Relaxed crystal structures

Al5As3Se3 (Pmm2), relaxed in r2SCAN+rVV10:
{"group": "Pmm2", "cell": {"a": 3.938, "b": 11.795, "c": 5.633}, "sites": [["Al", "1a", 0, 0, 0], ["Al", "2g", 0, 0.3428, 0.01], ["Al", "2h", 0.5, 0.1699, 0.5037], ["As", "1c", 0.5, 0, 0.2556], ["As", "2g", 0, 0.1726, 0.758], ["Se", "1b", 0, 0.5, 0.7625], ["Se", "2h", 0.5, 0.3425, 0.2724]]}

ZnAl4As4Se (R3m), relaxed in r2SCAN+rVV10:
{"group": "R3m", "cell": {"a": 4.003, "c": 49.011}, "sites": [["Zn", "3a", 0, 0, 0], ["Al", "3a", 0, 0, 0.1986], ["Al", "3a", 0, 0, 0.3984], ["Al", "3a", 0, 0, 0.5985], ["Al", "3a", 0, 0, 0.7985], ["As", "3a", 0, 0, 0.0488], ["As", "3a", 0, 0, 0.249], ["As", "3a", 0, 0, 0.4488], ["As", "3a", 0, 0, 0.8488], ["Se", "3a", 0, 0, 0.6477]]}

CuAl3As2Se2 (P-4m2), relaxed in r2SCAN+rVV10:
{"group": "P-4m2", "cell": {"a": 3.962, "c": 11.23}, "sites": [["Cu", "1a", 0, 0, 0], ["Al", "1d", 0, 0, 0.5], ["Al", "2f", 0.5, 0.5, 0.2465], ["As", "2g", 0, 0.5, 0.3726], ["Se", "2g", 0, 0.5, 0.8786]]}

CdAlAsSe (R3m), relaxed in r2SCAN+rVV10:
{"group": "R3m", "cell": {"a": 4.104, "c": 20.663}, "sites": [["Cd", "3a", 0, 0, 0], ["Al", "3a", 0, 0, 0.4935], ["As", "3a", 0, 0, 0.1254], ["Se", "3a", 0, 0, 0.6105]]}

CdAlAsSe (Pmm2), relaxed in r2SCAN+rVV10:
{"group": "Pmm2", "cell": {"a": 4.068, "b": 4.162, "c": 5.973}, "sites": [["Cd", "1a", 0, 0, 0], ["Se", "1c", 0.5, 0, 0.2972], ["Al", "1d", 0.5, 0.5, 0.531], ["As", "1b", 0, 0.5, 0.7474]]}
